Relaxed surfaces of RuAl (Pm-3m)

Miller indices refer to the conventional cell with roughly a = 3.0 Å. A slab's termination, or an adsorbate's site, needn't be the most stable one. Unless it was free, the lattice is the bulk crystal's, which may come from another functional.

A (110) slab (7 Al and 7 Ru atoms), relaxed in PBEsol:
14
Lattice="2.976 0 0 0 4.2087 0 0 0 27.046" pbc="T T F"
Al 1.488 0 7.213
Ru 0 2.104 7.237
Ru 0 0 9.32
Al 1.488 2.104 9.317
Al 1.488 0 11.415
Ru 0 2.104 11.413
Ru 0 0 13.523
Al 1.488 2.104 13.523
Al 1.488 0 15.631
Ru 0 2.104 15.633
Ru 0 0 17.726
Al 1.488 2.104 17.729
Al 1.488 0 19.833
Ru 0 2.104 19.809

A (210) slab (24 Al and 24 Ru atoms), relaxed in PBEsol:
48
Lattice="2.976 0 0 0 13.309 0 0 0 30.3908" pbc="T T F"
Ru 0 13.205 7.42
Al 1.488 1.946 7.932
Al 1.488 8.928 8.023
Ru 0 10.86 8.512
Ru 0 3.945 8.552
Al 1.488 5.962 9.153
Al 1.488 12.728 9.385
Ru 0 7.971 9.753
Ru 0 1.371 9.933
Al 1.488 9.99 10.525
Al 1.488 3.363 10.555
Ru 0 5.347 11.175
Ru 0 11.964 11.267
Al 1.488 7.336 11.81
Al 1.488 0.671 11.909
Ru 0 2.666 12.537
Ru 0 9.311 12.52
Al 1.488 4.673 13.168
Al 1.488 11.286 13.243
Ru 0 6.66 13.836
Ru 0 13.3 13.873
Al 1.488 2.004 14.53
Al 1.488 8.638 14.535
Ru 0 4.014 15.17
Ru 0 10.625 15.221
Al 1.488 6.002 15.856
Al 1.488 12.636 15.86
Ru 0 1.34 16.517
Ru 0 7.979 16.555
Al 1.488 3.354 17.148
Al 1.488 9.967 17.222
Ru 0 5.329 17.871
Ru 0 11.974 17.854
Al 1.488 0.66 18.482
Al 1.488 7.304 18.58
Ru 0 2.676 19.123
Ru 0 9.293 19.215
Al 1.488 11.277 19.836
Al 1.488 4.65 19.866
Ru 0 13.269 20.457
Ru 0 6.669 20.637
Al 1.488 1.912 21.006
Al 1.488 8.677 21.238
Ru 0 10.695 21.838
Ru 0 3.78 21.879
Al 1.488 5.712 22.368
Al 1.488 12.694 22.459
Ru 0 1.435 22.971

A (100) slab (10 Al and 10 Ru atoms), relaxed in PBEsol with the first 8 atoms held:
20
Lattice="4.2087 0 0 0 4.2087 0 0 0 27.8119" pbc="T T F"
Al 2.104 0 11.674
Al 0 2.104 11.674
Ru 0 0 13.162
Ru 2.104 2.104 13.162
Al 2.104 0 14.65
Al 0 2.104 14.65
Ru 0 0 16.138
Ru 2.104 2.104 16.138
Ru 0 0.321 7.272
Ru 2.104 1.784 7.272
Al 0 2.242 8.745
Al 2.104 4.071 8.745
Ru 0 0.044 10.182
Ru 2.104 2.061 10.182
Al 2.104 0 17.613
Al 0 2.105 17.613
Ru 0 0 19.177
Ru 2.104 2.104 19.177
Al 2.104 0 20.419
Al 0 2.104 20.419

A (310) slab (15 Al and 15 Ru atoms), relaxed in PBEsol:
30
Lattice="2.976 0 0 0 9.4109 0 0 0 27.5953" pbc="T T F"
Ru 0 3.598 7.373
Al 1.488 8.698 7.381
Ru 0 1.129 8.135
Al 1.488 5.567 8.157
Ru 0 7.501 8.955
Al 1.488 2.867 9.263
Al 1.488 9.41 10.006
Ru 0 4.741 10.064
Al 1.488 6.639 10.925
Ru 0 1.846 11.03
Al 1.488 3.765 11.936
Ru 0 8.482 11.905
Ru 0 5.671 12.812
Al 1.488 0.918 12.905
Ru 0 2.823 13.798
Al 1.488 7.529 13.798
Al 1.488 4.729 14.69
Ru 0 9.386 14.784
Al 1.488 1.881 15.66
Ru 0 6.575 15.691
Ru 0 3.8 16.565
Al 1.488 8.418 16.67
Ru 0 0.906 17.532
Al 1.488 5.648 17.59
Al 1.488 2.779 18.333
Ru 0 7.556 18.641
Al 1.488 0.079 19.438
Ru 0 4.518 19.461
Ru 0 2.049 20.223
Al 1.488 6.359 20.215
